Relaxed crystal structures

SmTl3 (Pm-3m), relaxed in PBE:
{"group": "Pm-3m", "cell": {"a": 4.813}, "sites": [["Sm", "1a", 0, 0, 0], ["Tl", "3c", 0, 0.5, 0.5]]}

BaTl2 (P63/mmc), relaxed in PBE:
{"group": "P6_3/mmc", "cell": {"a": 5.369, "c": 8.628}, "sites": [["Ba", "2b", 0, 0, 0.25], ["Tl", "4f", "1/3", "2/3", 0.4543]]}

Li2Tl (Cmcm), relaxed in PBE:
{"group": "Cmcm", "cell": {"a": 4.722, "b": 10.3, "c": 4.798}, "sites": [["Tl", "4c", 0, 0.0971, 0.25], ["Li", "4c", 0, 0.4175, 0.25], ["Li", "4c", 0, 0.7558, 0.25]]}

Cs3Tl3Bi2 (Cmcm), relaxed in PBE:
{"group": "Cmcm", "cell": {"a": 12.876, "b": 11.062, "c": 11.697}, "sites": [["Cs", "4c", 0, 0.6832, 0.25], ["Cs", "8e", 0.2283, 0, 0], ["Tl", "4c", 0, 0.0611, 0.25], ["Tl", "8f", 0, 0.3419, 0.4092], ["Bi", "8g", 0.1781, 0.2545, 0.25]]}

Cs2Tl2Bi (I4/m), relaxed in PBE:
{"group": "I4/m", "cell": {"a": 11.132, "c": 8.512}, "sites": [["Cs", "8h", 0.2146, 0.4379, 0], ["Tl", "8h", 0.2046, 0.0674, 0], ["Bi", "4e", 0, 0, 0.2507]]}

Cs2Tl2Bi (Cmce), relaxed in PBE:
{"group": "Cmce", "cell": {"a": 14.578, "b": 14.169, "c": 10.404}, "sites": [["Cs", "8e", 0.25, 0.1584, 0.25], ["Cs", "8f", 0, 0.1567, 0.5719], ["Tl", "16g", 0.1161, 0.1038, 0.926], ["Bi", "8f", 0, 0.068, 0.1923]]}

La3Tl5 (Cmcm), relaxed in PBE:
{"group": "Cmcm", "cell": {"a": 10.597, "b": 8.54, "c": 10.867}, "sites": [["La", "4c", 0, 0.6238, 0.25], ["La", "8e", 0.2044, 0, 0], ["Tl", "4c", 0, 0.0078, 0.25], ["Tl", "8f", 0, 0.3047, 0.4551], ["Tl", "8g", 0.2155, 0.2881, 0.25]]}

Cs2Tl3Bi3 (R3m), relaxed in PBE:
{"group": "R3m", "cell": {"a": 7.036, "c": 24.054}, "sites": [["Cs", "3a", 0, 0, 0.249], ["Cs", "3a", 0, 0, 0.8306], ["Bi", "9b", 0.1745, 0.8255, 0.0889], ["Tl", "9b", 0.8322, 0.1678, 0.9873]]}

K2Tl2Bi (Cmce), relaxed in PBE:
{"group": "Cmce", "cell": {"a": 13.501, "b": 13.209, "c": 9.764}, "sites": [["K", "8e", 0.25, 0.1572, 0.25], ["K", "8f", 0, 0.1552, 0.5708], ["Tl", "16g", 0.1264, 0.1106, 0.9171], ["Bi", "8f", 0, 0.0754, 0.2045]]}

Cs3Tl3SnBi2 (Pmn21), relaxed in PBE:
{"group": "Pmn2_1", "cell": {"a": 12.295, "b": 8.593, "c": 8.692}, "sites": [["Cs", "2a", 0, 0.2371, 0], ["Cs", "4b", 0.2452, 0.7556, 0.0013], ["Tl", "2a", 0, 0.5174, 0.6603], ["Tl", "2a", 0, 0.6048, 0.2788], ["Tl", "2a", 0, 0.9902, 0.364], ["Sn", "2a", 0, 0.8838, 0.7099], ["Bi", "4b", 0.1791, 0.7498, 0.5086]]}

PtTl2 (I4/mcm), relaxed in PBE:
{"group": "I4/mcm", "cell": {"a": 7.031, "c": 5.681}, "sites": [["Pt", "4a", 0, 0, 0.25], ["Tl", "8h", 0.1608, 0.6608, 0]]}

Cs2SrTl4Bi2 (I4/mmm), relaxed in PBE:
{"group": "I4/mmm", "cell": {"a": 8.318, "c": 11.269}, "sites": [["Cs", "4d", 0, 0.5, 0.25], ["Sr", "2b", 0, 0, 0.5], ["Tl", "8h", 0.2015, 0.2015, 0], ["Bi", "4e", 0, 0, 0.1914]]}
